Relaxed surfaces of YWO4 (Cmmm)

Miller indices refer to the conventional cell with roughly a = 6.9 Å, b = 7.1 Å, c = 3.3 Å. A slab's termination, or an adsorbate's site, needn't be the most stable one. Unless it was free, the lattice is the bulk crystal's, which may come from another functional.

A (111) slab with OH added as an adsorbate (1 H, 49 O, 12 W and 12 Y atoms, net moment 1 μB), relaxed in r2SCAN+U with the first 24 atoms held:
74
Lattice="7.5529 0 0 2.8975 15.1804 0 0 0 22.5458" pbc="T T F"
O 5.291 2.773 6.505
O 2.239 6.569 6.505
O 6.742 10.36 6.504
O 3.685 14.162 6.505
O 3.094 0.506 6.59
O 7.596 4.297 6.591
O 4.546 8.095 6.591
O 9.045 11.886 6.591
Y 3.198 2.684 7.244
Y 7.697 6.478 7.244
Y 4.646 10.275 7.244
Y 9.144 14.067 7.245
W 6.854 2.86 7.429
W 3.801 6.659 7.43
W 8.304 10.447 7.428
W 5.247 14.252 7.431
O 1.06 2.211 7.96
O 5.562 6.008 7.96
O 2.512 9.798 7.958
O 7.005 13.598 7.96
O 6.149 0.863 8.271
O 3.099 4.661 8.271
O 7.599 8.452 8.271
O 4.541 12.25 8.27
O 3.694 1.845 9.195
O 6.193 3.179 9.233
O 8.203 5.649 9.199
O 3.156 6.955 9.238
O 5.148 9.416 9.192
O 7.647 10.732 9.235
O 9.614 13.207 9.186
O 4.589 14.542 9.239
Y 1.6 1.466 10.026
W 5.38 1.476 10.023
W 2.337 5.26 10.021
W 6.831 9.028 10.019
Y 3.04 9.073 10.005
Y 7.495 12.837 10.037
W 3.755 12.855 10.027
Y 6.113 5.317 10.054
O 1.524 3.567 10.819
O 4.025 4.876 10.847
O 8.513 8.66 10.849
O 2.918 11.169 10.825
O 7.457 14.953 10.814
O 7.058 1.112 10.864
O 5.991 7.39 10.942
O 5.399 12.456 10.903
O 6.102 9.703 11.739
O 2.928 13.486 11.743
O 4.606 2.08 11.786
O 1.589 5.859 11.781
O 3.616 8.411 12.049
O 2.139 0.705 12.088
O 6.671 4.503 12.092
O 8.018 12.094 12.122
W 3.892 0.048 12.622
W 0.884 3.869 12.629
W 2.231 11.505 12.605
Y 7.549 0.249 12.808
Y 4.54 4.039 12.772
Y 1.547 7.841 12.784
W 5.395 7.93 12.752
Y 5.884 11.581 12.912
O 4.728 6.364 13.302
O 5.456 0.158 13.543
O 7.703 2.433 13.472
O 2.456 3.988 13.545
O 7.034 7.737 13.489
O 9.159 10.011 13.463
O 6.056 13.796 13.468
O 3.759 11.697 13.577
O 5.076 9.335 14.116
H 4.184 9.718 14.114

A (111) slab with O added as an adsorbate (49 O, 12 W and 12 Y atoms, net moment 2 μB), relaxed in r2SCAN+U with the first 24 atoms held:
73
Lattice="7.5529 0 0 2.8975 15.1804 0 0 0 22.5458" pbc="T T F"
O 5.291 2.773 6.505
O 2.239 6.569 6.505
O 6.742 10.36 6.504
O 3.685 14.162 6.505
O 3.094 0.506 6.59
O 7.596 4.297 6.591
O 4.546 8.095 6.591
O 9.045 11.886 6.591
Y 3.198 2.684 7.244
Y 7.697 6.478 7.244
Y 4.646 10.275 7.244
Y 9.144 14.067 7.245
W 6.854 2.86 7.429
W 3.801 6.659 7.43
W 8.304 10.447 7.428
W 5.247 14.252 7.431
O 1.06 2.211 7.96
O 5.562 6.008 7.96
O 2.512 9.798 7.958
O 7.005 13.598 7.96
O 6.149 0.863 8.271
O 3.099 4.661 8.271
O 7.599 8.452 8.271
O 4.541 12.25 8.27
O 3.635 1.751 9.188
O 6.186 3.133 9.243
O 8.185 5.631 9.191
O 3.136 6.989 9.237
O 5.158 9.433 9.196
O 7.649 10.728 9.224
O 9.673 13.263 9.182
O 4.619 14.563 9.241
Y 1.451 1.453 10.031
W 5.339 1.483 9.997
W 2.316 5.306 10.045
Y 6.088 5.267 10.025
W 6.839 9.033 10.008
W 3.8 12.804 10.042
Y 7.59 12.823 9.977
Y 3.067 9.182 10.084
O 1.49 3.571 10.821
O 6.036 7.344 10.821
O 5.504 12.459 10.822
O 6.935 1.071 10.948
O 4.003 4.911 10.863
O 8.53 8.704 10.859
O 2.984 11.235 10.922
O 7.456 14.908 10.922
O 4.439 2.128 11.681
O 3.086 13.582 11.725
O 1.567 5.913 11.797
O 6.082 9.61 11.769
O 8.17 12.131 11.935
O 6.626 4.489 12.081
O 3.623 8.308 12.11
O 2.065 0.834 12.284
W 3.799 0.235 12.539
W 0.816 3.821 12.63
W 5.383 7.664 12.626
Y 6.143 11.555 12.73
Y 4.475 4.087 12.819
Y 9.042 7.951 12.809
W 2.357 11.865 12.879
Y 7.288 0.142 12.993
O 6.277 13.836 13.202
O 9.226 10.268 13.446
O 4.083 11.526 13.38
O 7.617 2.389 13.464
O 2.385 3.925 13.545
O 4.649 6.223 13.483
O 6.948 7.788 13.553
O 5.09 0.673 13.703
O 9.596 13.235 14.003

A (111) slab (48 O, 12 W and 12 Y atoms, net moment 2 μB), relaxed in r2SCAN+U with the first 24 atoms held:
72
Lattice="7.5529 0 0 2.8975 15.1804 0 0 0 22.5458" pbc="T T F"
O 5.291 2.773 6.505
O 2.239 6.569 6.505
O 6.742 10.36 6.504
O 3.685 14.162 6.505
O 3.094 0.506 6.59
O 7.596 4.297 6.591
O 4.546 8.095 6.591
O 9.045 11.886 6.591
Y 3.198 2.684 7.244
Y 7.697 6.478 7.244
Y 4.646 10.275 7.244
Y 9.144 14.067 7.245
W 6.854 2.86 7.429
W 3.801 6.659 7.43
W 8.304 10.447 7.428
W 5.247 14.252 7.431
O 1.06 2.211 7.96
O 5.562 6.008 7.96
O 2.512 9.798 7.958
O 7.005 13.598 7.96
O 6.149 0.863 8.271
O 3.099 4.661 8.271
O 7.599 8.452 8.271
O 4.541 12.25 8.27
O 3.661 1.785 9.206
O 6.174 3.136 9.23
O 8.187 5.619 9.187
O 3.133 6.979 9.234
O 5.135 9.411 9.198
O 7.641 10.707 9.228
O 9.662 13.312 9.19
O 4.631 14.596 9.235
Y 1.515 1.47 10.016
W 5.363 1.477 9.985
W 2.323 5.294 10.027
Y 6.086 5.26 10.016
W 6.814 9.01 10.007
Y 7.611 12.769 10.003
Y 3.031 9.164 10.096
W 3.789 12.882 10.068
O 1.507 3.565 10.807
O 6.015 7.316 10.805
O 2.939 11.264 10.782
O 5.502 12.459 10.812
O 6.998 1.146 10.907
O 4 4.887 10.862
O 8.486 8.65 10.865
O 7.498 14.88 10.89
O 4.517 2.079 11.736
O 3.164 13.708 11.745
O 1.544 5.846 11.79
O 6.019 9.561 11.781
O 8.105 11.915 11.983
O 6.63 4.506 12.071
O 3.589 8.21 12.083
O 2.162 0.861 12.298
W 3.885 0.194 12.527
W 0.849 3.883 12.608
W 5.347 7.606 12.611
W 2.229 11.243 12.73
Y 5.974 11.514 12.721
Y 4.502 4.089 12.823
Y 9.001 7.868 12.828
Y 7.429 0.296 12.879
O 6.285 13.808 13.172
O 3.925 11.368 13.422
O 7.63 2.456 13.464
O 2.406 3.932 13.545
O 4.604 6.185 13.509
O 6.909 7.672 13.536
O 5.247 0.489 13.673
O 9.009 9.947 13.735

A (111) slab with O2H added as an adsorbate (1 H, 50 O, 12 W and 12 Y atoms, net moment 1 μB), relaxed in r2SCAN+U with the first 24 atoms held:
75
Lattice="7.5529 0 0 2.8975 15.1804 0 0 0 22.5458" pbc="T T F"
O 5.291 2.773 6.505
O 2.239 6.569 6.505
O 6.742 10.36 6.504
O 3.685 14.162 6.505
O 3.094 0.506 6.59
O 7.596 4.297 6.591
O 4.546 8.095 6.591
O 9.045 11.886 6.591
Y 3.198 2.684 7.244
Y 7.697 6.478 7.244
Y 4.646 10.275 7.244
Y 9.144 14.067 7.245
W 6.854 2.86 7.429
W 3.801 6.659 7.43
W 8.304 10.447 7.428
W 5.247 14.252 7.431
O 1.06 2.211 7.96
O 5.562 6.008 7.96
O 2.512 9.798 7.958
O 7.005 13.598 7.96
O 6.149 0.863 8.271
O 3.099 4.661 8.271
O 7.599 8.452 8.271
O 4.541 12.25 8.27
O 3.703 1.853 9.197
O 6.206 3.164 9.237
O 8.196 5.616 9.201
O 3.143 6.937 9.24
O 5.12 9.405 9.17
O 7.631 10.751 9.228
O 9.642 13.229 9.194
O 4.586 14.556 9.233
Y 1.615 1.493 10.041
W 5.39 1.471 10.027
W 2.33 5.246 10.02
Y 6.082 5.284 10.012
Y 3.025 9.045 10.046
W 6.813 9.062 10.027
W 3.776 12.851 10.019
Y 7.55 12.851 10.024
O 7.076 1.069 10.841
O 5.982 7.377 10.841
O 2.955 11.156 10.814
O 7.474 14.954 10.819
O 1.514 3.568 10.924
O 4.006 4.874 10.859
O 8.46 8.686 10.889
O 5.452 12.505 10.866
O 5.97 9.715 11.72
O 4.64 2.073 11.787
O 1.578 5.884 11.768
O 2.995 13.449 11.783
O 6.661 4.551 12.048
O 2.173 0.689 12.078
O 3.517 8.304 12.116
O 8.089 12.094 12.086
W 3.937 0.071 12.629
W 5.303 7.726 12.629
W 2.295 11.446 12.623
W 0.891 4.065 12.701
Y 7.591 0.219 12.766
Y 4.578 4.07 12.805
Y 5.951 11.635 12.807
Y 8.938 7.827 12.905
O 7.812 2.494 13.27
O 5.509 0.186 13.547
O 2.502 3.947 13.514
O 4.654 6.233 13.455
O 9.109 10.025 13.485
O 3.856 11.556 13.55
O 6.101 13.819 13.482
O 6.805 8.01 13.593
O 7.875 5.402 14.09
O 1.396 6.138 14.765
H 8.474 6.388 15.572

A (111) slab with O2H added as an adsorbate (1 H, 50 O, 12 W and 12 Y atoms, net moment 1 μB), relaxed in r2SCAN+U with the first 24 atoms held:
75
Lattice="7.5529 0 0 2.8975 15.1804 0 0 0 22.5458" pbc="T T F"
O 5.291 2.773 6.505
O 2.239 6.569 6.505
O 6.742 10.36 6.504
O 3.685 14.162 6.505
O 3.094 0.506 6.59
O 7.596 4.297 6.591
O 4.546 8.095 6.591
O 9.045 11.886 6.591
Y 3.198 2.684 7.244
Y 7.697 6.478 7.244
Y 4.646 10.275 7.244
Y 9.144 14.067 7.245
W 6.854 2.86 7.429
W 3.801 6.659 7.43
W 8.304 10.447 7.428
W 5.247 14.252 7.431
O 1.06 2.211 7.96
O 5.562 6.008 7.96
O 2.512 9.798 7.958
O 7.005 13.598 7.96
O 6.149 0.863 8.271
O 3.099 4.661 8.271
O 7.599 8.452 8.271
O 4.541 12.25 8.27
O 3.666 1.807 9.174
O 6.18 3.16 9.228
O 8.196 5.636 9.193
O 3.139 6.964 9.232
O 5.153 9.441 9.197
O 7.656 10.755 9.235
O 9.644 13.213 9.205
O 4.592 14.53 9.241
Y 1.56 1.454 10.048
W 5.359 1.471 10.026
W 2.328 5.259 10.019
Y 6.102 5.26 10.025
Y 3.064 9.081 10.04
W 6.84 9.06 10.027
W 3.777 12.836 10.02
Y 7.528 12.875 10.009
O 1.511 3.565 10.82
O 6.032 7.363 10.821
O 8.525 8.663 10.842
O 7.428 14.964 10.844
O 7.003 1.085 10.897
O 4.006 4.916 10.867
O 2.963 11.158 10.916
O 5.455 12.461 10.856
O 4.516 2.122 11.717
O 1.545 5.858 11.782
O 6.087 9.661 11.788
O 3.035 13.474 11.772
O 8.112 12.141 12.046
O 2.066 0.723 12.128
O 6.642 4.499 12.086
O 3.623 8.278 12.079
W 3.841 0.131 12.626
W 0.848 3.858 12.629
W 5.384 7.659 12.629
W 2.34 11.649 12.696
Y 4.503 4.041 12.807
Y 9.038 7.804 12.765
Y 6.023 11.654 12.802
Y 7.474 0.235 12.918
O 9.262 10.076 13.262
O 6.088 13.815 13.448
O 7.665 2.438 13.496
O 4.654 6.226 13.481
O 6.958 7.775 13.547
O 3.947 11.532 13.515
O 5.345 0.415 13.595
O 2.411 3.976 13.554
O 9.308 12.986 14.072
O 2.812 13.702 14.798
H 9.863 13.918 15.596

A (111) slab with O2H added as an adsorbate (1 H, 50 O, 12 W and 12 Y atoms, net moment 1 μB), relaxed in r2SCAN+U with the first 24 atoms held:
75
Lattice="7.5529 0 0 2.8975 15.1804 0 0 0 22.5458" pbc="T T F"
O 5.291 2.773 6.505
O 2.239 6.569 6.505
O 6.742 10.36 6.504
O 3.685 14.162 6.505
O 3.094 0.506 6.59
O 7.596 4.297 6.591
O 4.546 8.095 6.591
O 9.045 11.886 6.591
Y 3.198 2.684 7.244
Y 7.697 6.478 7.244
Y 4.646 10.275 7.244
Y 9.144 14.067 7.245
W 6.854 2.86 7.429
W 3.801 6.659 7.43
W 8.304 10.447 7.428
W 5.247 14.252 7.431
O 1.06 2.211 7.96
O 5.562 6.008 7.96
O 2.512 9.798 7.958
O 7.005 13.598 7.96
O 6.149 0.863 8.271
O 3.099 4.661 8.271
O 7.599 8.452 8.271
O 4.541 12.25 8.27
O 3.692 1.839 9.194
O 6.195 3.16 9.234
O 8.206 5.644 9.2
O 3.157 6.955 9.238
O 5.165 9.434 9.207
O 7.66 10.733 9.238
O 9.606 13.223 9.195
O 4.594 14.541 9.241
Y 1.594 1.476 10.028
W 5.375 1.457 10.019
W 2.337 5.272 10.034
Y 6.111 5.29 10.039
W 6.855 9.024 10.043
Y 3.045 9.07 9.998
Y 7.453 12.833 10.012
W 3.739 12.859 10.014
O 1.52 3.574 10.826
O 4.027 4.845 10.839
O 2.889 11.177 10.805
O 7.443 14.939 10.803
O 7.055 1.091 10.861
O 6.02 7.36 10.896
O 8.524 8.669 10.879
O 5.382 12.439 10.896
O 4.605 2.042 11.787
O 1.618 5.879 11.799
O 6.092 9.677 11.793
O 2.953 13.468 11.769
O 3.668 8.362 11.987
O 2.135 0.705 12.082
O 6.674 4.492 12.081
O 7.99 12.172 12.096
W 3.882 0.029 12.614
W 0.885 3.877 12.633
W 9.736 11.538 12.567
W 5.416 7.822 12.714
Y 7.547 0.26 12.812
Y 4.541 3.994 12.764
Y 1.655 7.885 12.867
Y 5.852 11.589 12.884
O 4.743 6.269 13.265
O 7.068 7.709 13.433
O 9.001 10.087 13.41
O 5.448 0.122 13.535
O 7.696 2.433 13.469
O 2.46 3.967 13.547
O 6.011 13.794 13.465
O 3.722 11.562 13.578
O 4.995 9.014 14.25
H 3.356 9.91 14.421
O 3.594 8.977 14.619

A (111) slab with O2H added as an adsorbate (1 H, 50 O, 12 W and 12 Y atoms, net moment 1 μB), relaxed in r2SCAN+U with the first 24 atoms held:
75
Lattice="7.5529 0 0 2.8975 15.1804 0 0 0 22.5458" pbc="T T F"
O 5.291 2.773 6.505
O 2.239 6.569 6.505
O 6.742 10.36 6.504
O 3.685 14.162 6.505
O 3.094 0.506 6.59
O 7.596 4.297 6.591
O 4.546 8.095 6.591
O 9.045 11.886 6.591
Y 3.198 2.684 7.244
Y 7.697 6.478 7.244
Y 4.646 10.275 7.244
Y 9.144 14.067 7.245
W 6.854 2.86 7.429
W 3.801 6.659 7.43
W 8.304 10.447 7.428
W 5.247 14.252 7.431
O 1.06 2.211 7.96
O 5.562 6.008 7.96
O 2.512 9.798 7.958
O 7.005 13.598 7.96
O 6.149 0.863 8.271
O 3.099 4.661 8.271
O 7.599 8.452 8.271
O 4.541 12.25 8.27
O 3.695 1.849 9.194
O 6.192 3.173 9.23
O 8.208 5.653 9.199
O 3.163 6.964 9.243
O 5.147 9.396 9.199
O 7.653 10.732 9.24
O 9.601 13.188 9.169
O 4.566 14.547 9.23
Y 1.602 1.466 10.026
W 5.382 1.465 10.022
W 2.342 5.264 10.024
Y 6.119 5.286 10.04
Y 3.027 9.093 10.003
W 6.841 9.05 10.019
W 3.745 12.858 10.029
Y 7.497 12.841 10.056
O 1.528 3.573 10.817
O 4.03 4.877 10.848
O 7.447 14.957 10.812
O 7.055 1.124 10.871
O 8.519 8.659 10.854
O 2.914 11.169 10.851
O 5.384 12.476 10.894
O 6.041 7.365 10.952
O 6.093 9.701 11.738
O 2.89 13.519 11.704
O 4.599 2.074 11.783
O 1.596 5.872 11.786
O 2.137 0.718 12.084
O 6.681 4.492 12.077
O 3.633 8.397 12.08
O 7.987 12.104 12.133
W 3.893 0.06 12.626
W 0.892 3.865 12.631
W 2.207 11.522 12.628
W 5.386 7.898 12.688
Y 7.559 0.239 12.814
Y 4.553 4.017 12.77
Y 1.532 7.851 12.8
Y 5.825 11.614 12.952
O 4.788 6.325 13.282
O 5.459 0.169 13.541
O 7.708 2.437 13.477
O 2.467 3.99 13.541
O 9.134 10.006 13.451
O 6.035 13.827 13.478
O 7.026 7.827 13.556
O 3.696 11.83 13.599
O 5.002 9.312 14.077
H 6.86 9.241 14.464
O 6.175 9.935 14.671

A (111) slab (48 O, 12 W and 12 Y atoms), relaxed in r2SCAN+U with the first 24 atoms held:
72
Lattice="7.5529 0 0 2.8975 15.1804 0 0 0 22.5458" pbc="T T F"
O 5.291 2.773 6.505
O 2.239 6.569 6.505
O 6.742 10.36 6.504
O 3.685 14.162 6.505
O 3.094 0.506 6.59
O 7.596 4.297 6.591
O 4.546 8.095 6.591
O 9.045 11.886 6.591
Y 3.198 2.684 7.244
Y 7.697 6.478 7.244
Y 4.646 10.275 7.244
Y 9.144 14.067 7.245
W 6.854 2.86 7.429
W 3.801 6.659 7.43
W 8.304 10.447 7.428
W 5.247 14.252 7.431
O 1.06 2.211 7.96
O 5.562 6.008 7.96
O 2.512 9.798 7.958
O 7.005 13.598 7.96
O 6.149 0.863 8.271
O 3.099 4.661 8.271
O 7.599 8.452 8.271
O 4.541 12.25 8.27
O 3.694 1.843 9.193
O 6.196 3.157 9.234
O 8.195 5.637 9.192
O 3.145 6.954 9.236
O 5.145 9.434 9.192
O 7.647 10.747 9.233
O 9.64 13.228 9.193
O 4.59 14.544 9.237
Y 1.602 1.467 10.027
W 5.377 1.465 10.026
W 2.325 5.261 10.025
Y 6.1 5.26 10.025
Y 3.05 9.056 10.026
W 6.826 9.055 10.026
Y 7.545 12.849 10.024
W 3.77 12.851 10.025
O 1.501 3.568 10.815
O 6.003 7.362 10.814
O 2.948 11.158 10.815
O 7.45 14.952 10.813
O 7.058 1.087 10.858
O 4.005 4.881 10.859
O 8.508 8.678 10.859
O 5.451 12.471 10.858
O 4.605 2.066 11.782
O 1.552 5.861 11.782
O 6.054 9.656 11.782
O 3 13.453 11.782
O 2.138 0.721 12.093
O 6.639 4.518 12.091
O 3.588 8.311 12.092
O 8.085 12.107 12.091
W 3.899 0.066 12.621
W 0.847 3.865 12.621
W 5.348 7.657 12.621
W 2.292 11.454 12.621
Y 7.557 0.248 12.808
Y 4.505 4.041 12.807
Y 9.007 7.836 12.807
Y 5.95 11.631 12.807
O 5.461 0.15 13.544
O 7.651 2.429 13.458
O 2.41 3.947 13.544
O 4.6 6.222 13.459
O 6.911 7.74 13.544
O 9.099 10.018 13.459
O 3.856 11.537 13.544
O 6.05 13.811 13.458

A (010) slab with H2O added as an adsorbate (2 H, 33 O, 8 W and 8 Y atoms), relaxed in r2SCAN+U with the first 14 atoms held:
51
Lattice="6.6158 0 0 0 6.79 0 0 0 28.2314" pbc="T T F"
O 3.305 0.12 6.336
O 6.606 6.678 6.336
W 1.648 0.004 7.431
W 4.955 0.004 7.427
O 1.466 1.934 7.536
O 5.137 1.935 7.548
O 1.829 4.864 7.535
O 4.774 4.863 7.547
Y 3.302 3.136 7.85
Y 6.61 3.663 7.851
O 3.295 0.239 8.76
O 0.001 6.557 8.76
O 3.302 3.279 9.994
O 6.609 3.519 9.994
Y 3.301 0.148 10.969
Y 6.612 6.649 10.957
O 1.53 1.518 11.126
O 5.076 1.517 11.132
O 1.764 5.279 11.125
O 4.839 5.281 11.13
W 4.958 3.399 11.25
W 1.646 3.399 11.251
O 3.301 3.303 12.437
O 6.612 3.498 12.44
O 3.299 0.1 13.292
O 6.613 6.69 13.295
W 1.639 0.011 14.49
W 4.968 0.011 14.491
O 1.526 1.896 14.577
O 5.077 1.896 14.569
O 1.773 4.915 14.603
O 4.832 4.916 14.599
Y 3.304 3.254 14.731
Y 6.608 3.559 14.76
O 3.306 0.154 15.732
O 6.608 6.688 15.762
O 3.3 3.169 16.957
O 6.596 3.506 16.959
Y 3.295 0.26 17.85
Y 6.605 6.643 18.008
O 1.815 5.339 18.065
O 4.784 5.338 18.081
W 4.937 3.434 18.249
O 1.507 1.506 18.254
O 5.083 1.507 18.265
W 1.662 3.437 18.262
O 3.292 3.388 19.377
O 0.001 3.641 19.393
H 6.591 5.012 20.203
O 6.535 6.02 20.317
H 0.438 6.28 21.08

A (010) slab with H2O added as an adsorbate (2 H, 33 O, 8 W and 8 Y atoms), relaxed in r2SCAN+U with the first 14 atoms held:
51
Lattice="6.6158 0 0 0 6.79 0 0 0 28.2314" pbc="T T F"
O 3.305 0.12 6.336
O 6.606 6.678 6.336
W 1.648 0.004 7.431
W 4.955 0.004 7.427
O 1.466 1.934 7.536
O 5.137 1.935 7.548
O 1.829 4.864 7.535
O 4.774 4.863 7.547
Y 3.302 3.136 7.85
Y 6.61 3.663 7.851
O 3.295 0.239 8.76
O 0.001 6.557 8.76
O 3.302 3.279 9.994
O 6.609 3.519 9.994
Y 3.299 0.138 10.964
Y 6.611 6.662 10.986
O 1.541 1.52 11.128
O 5.063 1.519 11.138
O 1.758 5.281 11.123
O 4.843 5.283 11.133
W 1.653 3.401 11.244
W 4.951 3.401 11.241
O 3.299 3.328 12.439
O 6.613 3.483 12.425
O 3.287 0.071 13.307
O 0.004 6.715 13.308
W 1.658 0.017 14.515
W 4.922 0.018 14.522
O 1.579 1.906 14.593
O 5.025 1.907 14.556
O 1.715 4.916 14.636
O 4.893 4.916 14.613
Y 6.609 3.496 14.672
Y 3.305 3.32 14.766
O 6.594 0.002 15.756
O 3.314 0.088 15.785
O 6.583 3.276 16.916
O 3.33 3.345 16.971
Y 6.612 0.14 17.857
O 1.565 5.32 17.951
O 5.049 5.326 18.03
W 1.574 3.447 18.196
W 4.998 3.441 18.189
Y 3.304 6.767 18.194
O 1.685 1.53 18.276
O 4.928 1.527 18.331
O 0.007 3.466 19.341
O 3.278 3.66 19.414
H 3.267 4.509 19.975
O 3.227 6.087 20.225
H 3.285 6.385 21.131

A (010) slab with H2O added as an adsorbate (2 H, 33 O, 8 W and 8 Y atoms), relaxed in r2SCAN+U with the first 14 atoms held:
51
Lattice="6.6158 0 0 0 6.79 0 0 0 28.2314" pbc="T T F"
O 3.305 0.12 6.336
O 6.606 6.678 6.336
W 1.648 0.004 7.431
W 4.955 0.004 7.427
O 1.466 1.934 7.536
O 5.137 1.935 7.548
O 1.829 4.864 7.535
O 4.774 4.863 7.547
Y 3.302 3.136 7.85
Y 6.61 3.663 7.851
O 3.295 0.239 8.76
O 0.001 6.557 8.76
O 3.302 3.279 9.994
O 6.609 3.519 9.994
Y 3.3 0.149 10.985
Y 6.612 6.653 10.964
O 1.529 1.521 11.129
O 5.076 1.519 11.137
O 1.763 5.281 11.125
O 4.84 5.283 11.133
W 1.642 3.401 11.244
W 4.96 3.402 11.241
O 3.299 3.308 12.424
O 6.611 3.5 12.438
O 3.298 0.112 13.307
O 0.002 6.687 13.31
W 1.634 0.012 14.516
W 4.986 0.012 14.519
O 1.522 1.903 14.594
O 5.08 1.902 14.584
O 1.778 4.914 14.622
O 4.825 4.915 14.607
Y 3.304 3.245 14.671
Y 6.608 3.568 14.764
O 3.311 0.164 15.751
O 6.604 6.688 15.781
O 3.313 3.206 16.925
O 6.59 3.419 16.964
Y 3.296 0.191 17.858
O 1.783 5.311 17.99
O 4.811 5.314 18.026
W 1.711 3.433 18.197
W 4.905 3.429 18.189
Y 6.608 6.692 18.186
O 1.556 1.521 18.265
O 5.036 1.517 18.303
O 3.294 3.412 19.343
O 0.01 3.657 19.417
H 0.017 4.511 19.983
O 0.027 6.066 20.232
H 0.023 6.376 21.135

A (010) slab with H2O added as an adsorbate (2 H, 33 O, 8 W and 8 Y atoms), relaxed in r2SCAN+U with the first 14 atoms held:
51
Lattice="6.6158 0 0 0 6.79 0 0 0 28.2314" pbc="T T F"
O 3.305 0.12 6.336
O 6.606 6.678 6.336
W 1.648 0.004 7.431
W 4.955 0.004 7.427
O 1.466 1.934 7.536
O 5.137 1.935 7.548
O 1.829 4.864 7.535
O 4.774 4.863 7.547
Y 3.302 3.136 7.85
Y 6.61 3.663 7.851
O 3.295 0.239 8.76
O 0.001 6.557 8.76
O 3.302 3.279 9.994
O 6.609 3.519 9.994
Y 3.302 0.148 10.969
Y 6.609 6.651 10.959
O 1.529 1.518 11.138
O 5.074 1.518 11.129
O 1.763 5.282 11.136
O 4.839 5.281 11.126
W 4.957 3.4 11.249
W 1.646 3.4 11.252
O 3.304 3.306 12.438
O 6.607 3.498 12.44
O 3.321 0.1 13.291
O 6.587 6.69 13.296
W 1.629 0.01 14.493
W 4.957 0.009 14.487
O 1.526 1.896 14.552
O 5.075 1.893 14.615
O 1.771 4.915 14.58
O 4.833 4.917 14.637
Y 3.299 3.253 14.737
Y 6.611 3.556 14.759
O 3.275 0.153 15.732
O 0.02 6.688 15.764
O 3.246 3.172 16.956
O 0.075 3.497 16.955
Y 3.312 0.256 17.85
O 4.807 5.334 18.004
Y 0.004 6.659 18.011
O 1.828 5.342 18.146
O 5.099 1.512 18.192
W 1.662 3.434 18.241
O 1.533 1.5 18.34
W 4.939 3.442 18.277
O 3.352 3.385 19.384
O 6.572 3.638 19.395
H 6.515 5.033 20.216
O 6.447 6.034 20.322
H 0.402 6.296 21.047

A (010) slab with NH3 added as an adsorbate (3 H, 1 N, 32 O, 8 W and 8 Y atoms), relaxed in r2SCAN+U with the first 14 atoms held:
52
Lattice="6.6158 0 0 0 6.79 0 0 0 28.2314" pbc="T T F"
O 3.305 0.12 6.336
O 6.606 6.678 6.336
W 1.648 0.004 7.431
W 4.955 0.004 7.427
O 1.466 1.934 7.536
O 5.137 1.935 7.548
O 1.829 4.864 7.535
O 4.774 4.863 7.547
Y 3.302 3.136 7.85
Y 6.61 3.663 7.851
O 3.295 0.239 8.76
O 0.001 6.557 8.76
O 3.302 3.279 9.994
O 6.609 3.519 9.994
Y 3.299 0.149 10.966
Y 6.611 6.651 10.952
O 1.529 1.518 11.125
O 5.074 1.517 11.134
O 1.763 5.28 11.127
O 4.839 5.281 11.135
W 1.647 3.399 11.255
W 4.956 3.4 11.254
O 3.299 3.302 12.444
O 6.612 3.495 12.446
O 3.292 0.103 13.285
O 0.003 6.697 13.286
W 1.638 0.01 14.479
W 4.968 0.01 14.478
O 1.528 1.895 14.599
O 5.074 1.895 14.57
O 1.768 4.915 14.605
O 4.835 4.915 14.582
Y 3.304 3.258 14.753
Y 6.606 3.555 14.77
O 3.313 0.14 15.722
O 6.597 6.682 15.747
O 3.337 3.176 16.977
O 6.563 3.568 16.977
Y 3.297 0.269 17.831
Y 6.609 6.601 17.987
O 1.827 5.337 18.105
O 1.498 1.501 18.199
O 4.771 5.342 18.191
O 5.091 1.492 18.28
W 1.66 3.428 18.304
W 4.955 3.424 18.28
O 3.275 3.35 19.412
O 0.02 3.57 19.413
N 0.037 6.325 20.502
H 0.049 5.308 20.608
H 0.836 6.71 20.991
H 5.831 6.685 20.973

A (010) slab with NH3 added as an adsorbate (3 H, 1 N, 32 O, 8 W and 8 Y atoms), relaxed in r2SCAN+U with the first 14 atoms held:
52
Lattice="6.6158 0 0 0 6.79 0 0 0 28.2314" pbc="T T F"
O 3.305 0.12 6.336
O 6.606 6.678 6.336
W 1.648 0.004 7.431
W 4.955 0.004 7.427
O 1.466 1.934 7.536
O 5.137 1.935 7.548
O 1.829 4.864 7.535
O 4.774 4.863 7.547
Y 3.302 3.136 7.85
Y 6.61 3.663 7.851
O 3.295 0.239 8.76
O 0.001 6.557 8.76
O 3.302 3.279 9.994
O 6.609 3.519 9.994
Y 3.301 0.148 10.966
Y 6.61 6.651 10.955
O 1.529 1.518 11.129
O 5.074 1.517 11.135
O 1.764 5.28 11.129
O 4.84 5.281 11.134
W 1.646 3.399 11.253
W 4.956 3.399 11.254
O 3.299 3.304 12.442
O 6.611 3.496 12.444
O 3.287 0.101 13.284
O 0.011 6.694 13.287
W 1.644 0.006 14.478
W 4.973 0.006 14.481
O 1.528 1.89 14.616
O 5.075 1.893 14.566
O 1.768 4.914 14.625
O 4.834 4.912 14.577
Y 3.303 3.253 14.752
Y 6.608 3.552 14.768
O 3.323 0.137 15.721
O 6.591 6.68 15.75
O 3.347 3.179 16.97
O 6.548 3.555 16.971
Y 3.299 0.263 17.831
Y 6.605 6.629 17.998
O 1.814 5.339 18.095
O 1.507 1.5 18.192
O 4.775 5.343 18.196
O 5.084 1.496 18.292
W 1.657 3.432 18.303
W 4.948 3.428 18.266
O 3.262 3.356 19.406
O 0.025 3.567 19.409
H 0.025 5.225 20.504
N 0.037 6.251 20.488
H 0.85 6.565 21.005
H 5.842 6.584 20.995
